Relaxed surfaces of MgTl2O4 (Fd-3m)

Miller indices refer to the conventional cell with roughly a = 9.1 Å. A slab's termination, or an adsorbate's site, needn't be the most stable one. Unless it was free, the lattice is the bulk crystal's, which may come from another functional.

A (100) slab (6 Mg, 24 O and 12 Tl atoms), relaxed in r2SCAN:
42
Lattice="6.5233 0 0 0 6.5233 0 0 0 28.2867" pbc="T T F"
O 2.23 2.934 7.641
O 4.191 6.342 7.621
Tl 3.474 4.478 8.022
Tl 2.92 1.072 8.757
Mg 0.675 3.417 8.93
O 5.383 4.29 9.309
O 1.581 5.149 9.393
O 1.076 1.575 9.633
Tl 6.018 6.394 9.634
O 4.791 1.63 9.677
Mg 4.932 3.122 10.917
Tl 1.751 4.971 11.691
O 0.16 3.287 11.846
O 3.192 3.269 11.821
O 6.472 6.431 11.847
O 3.198 0.077 11.867
Tl 1.588 1.554 11.921
Mg 4.835 0.031 13.034
O 4.925 1.766 14.089
Tl 3.262 3.314 14.143
Tl 0 3.435 14.143
O 1.67 4.908 14.08
O 1.598 1.766 14.197
O 4.853 4.908 14.207
Mg 1.688 0.031 15.253
O 3.325 0.077 16.419
Tl 4.935 1.554 16.366
O 6.363 3.287 16.441
O 0.052 6.431 16.44
O 3.331 3.269 16.465
Tl 4.772 4.971 16.596
Mg 1.591 3.122 17.369
O 1.733 1.63 18.61
O 5.447 1.575 18.653
Tl 0.506 6.394 18.652
O 4.943 5.149 18.894
O 1.14 4.29 18.977
Mg 5.848 3.417 19.356
Tl 3.603 1.072 19.529
Tl 3.049 4.478 20.264
O 4.293 2.934 20.646
O 2.332 6.342 20.666

A (100) slab (6 Mg, 24 O and 12 Tl atoms), relaxed in r2SCAN with the first 14 atoms held:
42
Lattice="6.5233 0 0 0 6.5233 0 0 0 27.1092" pbc="T T F"
Tl 4.892 1.631 11.837
O 3.296 3.262 11.813
O 6.489 3.262 11.813
Tl 4.892 4.892 11.837
O 3.296 0 11.861
O 6.489 0 11.861
Mg 1.631 3.262 12.99
Tl 0 0 14.143
Tl 3.262 0 14.143
O 4.892 1.596 14.119
O 4.892 4.927 14.119
O 1.631 1.596 14.168
O 1.631 4.927 14.168
Mg 4.892 3.262 15.297
Tl 1.631 1.574 7.237
O 0.221 3.262 7.238
O 3.041 3.262 7.238
Tl 1.631 4.95 7.237
O 0.124 0 7.257
O 3.137 0 7.257
Mg 4.892 0 8.29
Tl 0.006 3.262 9.473
Tl 3.256 3.262 9.473
O 1.631 1.681 9.586
O 4.892 1.661 9.571
O 1.631 4.842 9.586
O 4.892 4.862 9.571
Mg 1.631 0 10.63
Tl 1.631 1.719 16.388
Tl 1.631 4.804 16.388
O 0.01 3.262 16.484
O 3.252 3.262 16.484
O 0.215 0 17.003
O 3.047 0 17.003
Mg 4.892 0 17.905
Mg 1.631 0 18.6
O 4.892 1.714 18.946
O 1.631 1.867 18.927
Tl 3.353 3.262 18.851
Tl 6.432 3.262 18.851
O 1.631 4.656 18.927
O 4.892 4.809 18.946

A (310) slab (14 Mg, 56 O and 28 Tl atoms), relaxed in r2SCAN:
98
Lattice="9.2253 0 0 0 14.5865 0 0 0 24.6414" pbc="T T F"
O 6.594 5.606 7.111
O 2.623 6.235 7.134
Tl 4.725 6.278 7.416
O 3.969 0.789 7.949
O 9.158 0.779 7.941
Tl 2.362 8.193 7.94
Tl 1.897 0.81 7.974
O 0.148 8.403 8.045
O 4.625 8.466 8.098
Mg 2.054 4.938 8.636
O 2.399 2.995 8.716
O 2.425 10.23 8.71
Tl 9.139 10.343 8.699
Mg 4.442 10.497 8.741
O 6.708 2.821 8.759
Tl 4.598 2.931 8.796
O 6.715 10.353 8.807
Tl 7.238 4.905 9.024
O 4.082 5.12 9.301
Mg 8.015 1.425 9.376
O 0.18 5.206 9.398
O 9.181 12.291 9.405
Mg 6.022 8.617 9.52
O 4.752 12.339 9.472
Tl 7.003 12.399 9.547
O 6.995 7.015 10.025
Tl 4.465 14.504 9.966
O 2.238 7.302 10.132
O 6.775 14.525 10.086
Tl 9.201 7.344 10.15
O 2.241 14.566 10.215
O 4.593 9.599 10.751
Tl 2.276 2.142 10.879
O 4.538 2.069 10.906
O 9.21 2.21 10.881
Tl 2.232 9.49 10.865
O 9.194 9.488 10.866
Mg 1.102 13.094 10.889
Mg 3.406 5.87 11.013
O 6.925 4.348 11.42
O 2.21 4.338 11.573
Tl 9.184 4.369 11.591
O 2.35 11.633 11.644
Tl 4.632 11.694 11.704
O 6.863 11.781 11.785
Mg 5.742 2.917 12.321
Tl 6.83 6.399 12.251
O 9.11 6.537 12.309
Mg 8.023 10.211 12.321
O 4.612 13.838 12.251
O 9.11 13.884 12.333
O 4.612 6.584 12.391
Tl 6.83 14.022 12.391
O 6.863 8.64 12.857
Tl 4.632 8.728 12.937
O 2.35 8.788 12.997
O 2.21 1.497 13.069
Tl 9.184 1.466 13.051
O 6.925 1.487 13.222
Mg 3.406 14.551 13.628
O 4.538 3.766 13.736
O 9.21 3.625 13.761
Tl 2.276 3.693 13.763
Mg 1.102 7.327 13.752
Tl 2.232 10.931 13.776
O 9.194 10.933 13.775
O 4.593 10.822 13.89
O 2.241 5.855 14.426
O 2.238 13.119 14.509
Tl 9.201 13.077 14.491
O 6.775 5.896 14.555
O 6.995 13.406 14.617
Tl 4.465 5.917 14.676
Tl 7.003 8.022 15.094
Mg 6.022 11.804 15.121
O 0.18 0.628 15.244
O 4.752 8.082 15.169
O 9.181 8.13 15.236
O 4.082 0.714 15.341
Mg 8.015 4.41 15.266
Tl 7.238 0.929 15.617
Tl 4.598 2.904 15.845
O 6.715 10.068 15.834
O 2.399 2.839 15.926
O 6.708 3.014 15.882
Mg 4.442 9.925 15.901
Tl 9.139 10.078 15.943
O 2.425 10.191 15.932
Mg 2.054 0.897 16.005
O 4.625 11.955 16.544
O 0.148 12.018 16.597
Tl 1.897 5.024 16.667
O 3.969 5.046 16.693
O 9.158 5.056 16.7
Tl 2.362 12.228 16.701
Tl 4.725 14.144 17.225
O 6.594 0.228 17.53
O 2.623 14.186 17.508

A (210) slab (10 Mg, 40 O and 20 Tl atoms), relaxed in r2SCAN with the first 22 atoms held:
70
Lattice="9.2253 0 0 -4.6126 10.3142 0 0 0 24.7578" pbc="T T F"
Mg 5.766 2.579 10.821
Tl 0 1.031 11.337
O 6.943 0.999 11.347
O 2.282 1.064 11.326
Tl -2.306 6.189 11.337
O -0.024 6.178 11.304
O 4.637 6.199 11.369
Mg -1.153 9.798 11.852
O 0.024 3.083 12.335
Tl 2.306 3.094 12.368
O 4.588 3.105 12.401
O -2.331 8.219 12.379
O 2.331 8.284 12.357
Tl 4.613 8.251 12.368
Mg 1.153 6.704 12.884
O 4.637 0.011 13.432
Tl 6.919 0 13.399
O 2.331 5.124 13.41
Tl 4.613 5.157 13.399
O 6.895 5.19 13.389
O 4.588 10.303 13.367
Mg -1.153 3.61 13.915
O 2.643 2.881 7.026
O 6.651 3.22 7.119
Tl 4.595 3.273 7.191
Mg 7.589 1.858 8.138
O 6.666 0.134 8.246
O 4.688 5.291 8.227
Tl 6.763 5.26 8.249
O 2.543 0.01 8.255
O -0.357 5.296 8.3
Tl 4.599 0.139 8.397
Tl 2.26 2.165 9.049
O -0.025 2.072 9.25
Mg -3.058 8.989 9.218
O 4.59 2.159 9.291
Tl 0.123 7.175 9.311
O -2.163 7.308 9.339
O 2.262 7.266 9.328
Mg 3.439 5.7 9.742
O 2.212 4.1 10.245
Tl 2.336 9.255 10.213
Tl -0.037 4.139 10.296
O 6.941 4.121 10.294
O 0.018 9.224 10.29
O 4.616 9.324 10.323
O 6.941 2.056 14.367
Tl -2.152 7.252 14.374
O 2.414 2.089 14.495
Tl 4.691 2.08 14.506
O 0.043 7.297 14.471
O 4.715 7.038 14.606
Mg 1.18 0.523 14.947
O 2.254 9.248 15.435
O -2.254 9.286 15.433
Tl 2.127 4.12 15.466
O 0.001 4.161 15.48
O 4.359 4.151 15.511
Tl 0.018 9.36 15.609
Mg 3.278 7.705 15.989
Tl 7.329 1.005 16.447
Mg 5.142 5.723 16.376
O -2.184 6.106 16.374
O 0.072 0.78 16.542
O 5.246 1.067 16.488
O 2.157 6.114 16.531
Tl 0.007 6.16 16.484
O 4.68 7.397 17.408
Tl -2.644 8.173 17.41
O -0.562 8.198 17.524

A (110) slab (8 Mg, 32 O and 16 Tl atoms), relaxed in r2SCAN:
56
Lattice="6.5233 0 0 0 9.2253 0 0 0 27.5155" pbc="T T F"
O 4.892 0.061 7.321
Tl 4.892 2.019 7.306
O 4.892 4.08 7.254
Mg 4.892 8.049 8.838
O 0.025 2.481 8.944
O 3.237 2.481 8.944
Tl 3.337 4.684 8.875
Tl 6.448 4.684 8.875
O 3.311 6.791 8.884
O 6.474 6.791 8.884
Mg 1.631 1.554 9.428
Tl 1.631 6.959 10.316
O 1.631 4.622 10.406
O 4.892 0.088 10.538
O 4.892 4.575 10.539
Tl 4.892 2.36 10.571
O 1.631 9.215 10.554
O 0.008 2.265 12.147
O 3.254 2.265 12.147
Mg 1.631 3.51 12.135
Mg 4.892 5.798 12.128
O 0.054 6.956 12.08
O 3.208 6.956 12.08
Tl 3.269 9.204 12.149
Tl 6.515 9.204 12.149
O 4.892 0.04 13.74
Tl 1.631 6.907 13.705
O 1.631 9.187 13.739
Tl 4.892 2.295 13.81
O 4.892 4.575 13.777
O 1.631 4.652 13.775
Mg 1.631 1.185 15.388
O 3.316 2.343 15.435
O 6.469 2.343 15.435
Tl 0.008 4.592 15.367
Tl 3.254 4.592 15.367
O 3.269 6.878 15.368
O 6.515 6.878 15.368
Mg 4.892 8.123 15.381
Tl 1.631 6.973 16.945
O 4.892 4.603 16.961
O 1.631 4.7 16.977
O 1.631 9.188 16.976
O 4.892 0.009 17.109
Tl 4.892 2.346 17.199
Mg 4.892 6.166 18.088
Tl 0.076 0.071 18.641
Tl 3.186 0.071 18.641
O 0.049 2.178 18.632
O 3.212 2.178 18.632
O 3.286 7.093 18.572
O 6.498 7.093 18.572
Mg 1.631 3.437 18.678
O 1.631 4.674 20.195
Tl 1.631 6.632 20.209
O 1.631 8.693 20.262

A (110) slab (16 Mg, 64 O and 32 Tl atoms), relaxed in r2SCAN:
112
Lattice="9.2253 0 0 0 13.0465 0 0 0 27.5155" pbc="T T F"
O 0.6 1.609 7.241
O 8.626 4.914 7.241
O 4.628 1.46 7.32
Tl 2.673 1.624 7.333
Tl 6.552 4.899 7.333
O 4.597 5.063 7.32
Tl 0 3.262 8.681
O 2.052 9.799 8.825
O 7.174 9.771 8.825
O 7.07 0.049 8.869
Tl 9.179 0.128 8.887
Mg 5.771 1.599 8.888
O 6.971 3.216 8.949
O 2.254 3.307 8.949
Mg 3.454 4.924 8.888
Tl 0.047 6.395 8.887
O 2.155 6.474 8.869
O 7.094 6.545 8.998
Tl 0 9.785 9.039
O 2.132 13.025 8.998
Mg 6.236 8.192 9.47
Mg 2.989 11.378 9.47
Tl 2.356 8.083 10.321
Tl 6.869 11.487 10.321
O 0.005 1.717 10.489
O 9.221 4.806 10.489
O 0.029 8.085 10.494
O 4.604 8.174 10.526
O 4.621 11.396 10.526
O 9.196 11.485 10.494
O 4.525 1.624 10.559
Tl 2.219 1.726 10.568
Tl 7.007 4.797 10.568
O 4.7 4.899 10.559
O 2.349 9.779 11.947
O 6.877 9.791 11.947
O 2.334 0.034 12.145
Tl 4.597 0.017 12.141
Mg 8.071 1.63 12.129
Tl 4.613 3.262 12.123
Mg 1.154 4.894 12.129
Tl 4.628 6.507 12.141
O 6.891 6.489 12.145
O 2.357 6.56 12.092
O 6.868 13.01 12.092
Mg 8.097 8.132 12.158
Tl 4.613 9.785 12.163
Mg 1.128 11.438 12.158
O 2.341 3.251 12.261
O 6.884 3.272 12.261
O 4.577 1.647 13.742
O 4.648 4.877 13.742
O 4.57 8.141 13.719
Tl 2.275 8.163 13.66
O 4.655 11.428 13.719
Tl 6.95 11.407 13.66
O 0.043 1.618 13.796
O 9.183 4.905 13.796
O 0.035 8.17 13.774
O 9.19 11.4 13.774
Tl 2.337 1.639 13.856
Tl 6.888 4.884 13.856
O 2.272 9.774 15.254
O 6.954 9.795 15.254
O 2.255 0.036 15.424
Mg 5.741 1.609 15.357
Tl 0 3.262 15.352
Mg 3.484 4.914 15.357
Tl 0.016 6.54 15.375
O 6.97 6.487 15.424
O 2.279 6.557 15.37
Mg 5.767 8.153 15.387
Tl 0 9.785 15.393
Mg 3.458 11.417 15.387
O 6.947 13.013 15.37
Tl 9.21 13.03 15.375
O 2.264 3.256 15.569
O 6.961 3.268 15.569
Tl 2.394 8.249 16.948
Tl 6.831 11.321 16.948
O 4.583 1.561 17.022
O 0.008 1.65 16.99
O 9.217 4.873 16.99
O 4.642 4.962 17.022
O 0.087 8.147 16.956
O 4.608 8.241 17.027
O 4.617 11.329 17.027
O 9.138 11.423 16.956
Tl 2.257 1.56 17.195
Tl 6.968 4.964 17.195
Mg 7.602 1.668 18.046
Mg 1.624 4.855 18.046
O 6.744 0.022 18.517
Tl 4.613 3.262 18.477
O 2.481 6.502 18.517
O 6.768 6.572 18.647
Tl 4.659 6.651 18.629
Mg 8.067 8.122 18.628
O 6.867 9.739 18.566
O 2.358 9.831 18.566
Mg 1.158 11.447 18.628
Tl 4.566 12.918 18.629
O 2.457 12.997 18.647
O 6.664 3.248 18.69
O 2.561 3.275 18.69
Tl 4.613 9.785 18.834
O 9.21 7.983 20.195
Tl 1.94 8.148 20.182
Tl 7.286 11.422 20.182
O 0.015 11.586 20.195
O 4.013 8.133 20.274
O 5.212 11.437 20.274
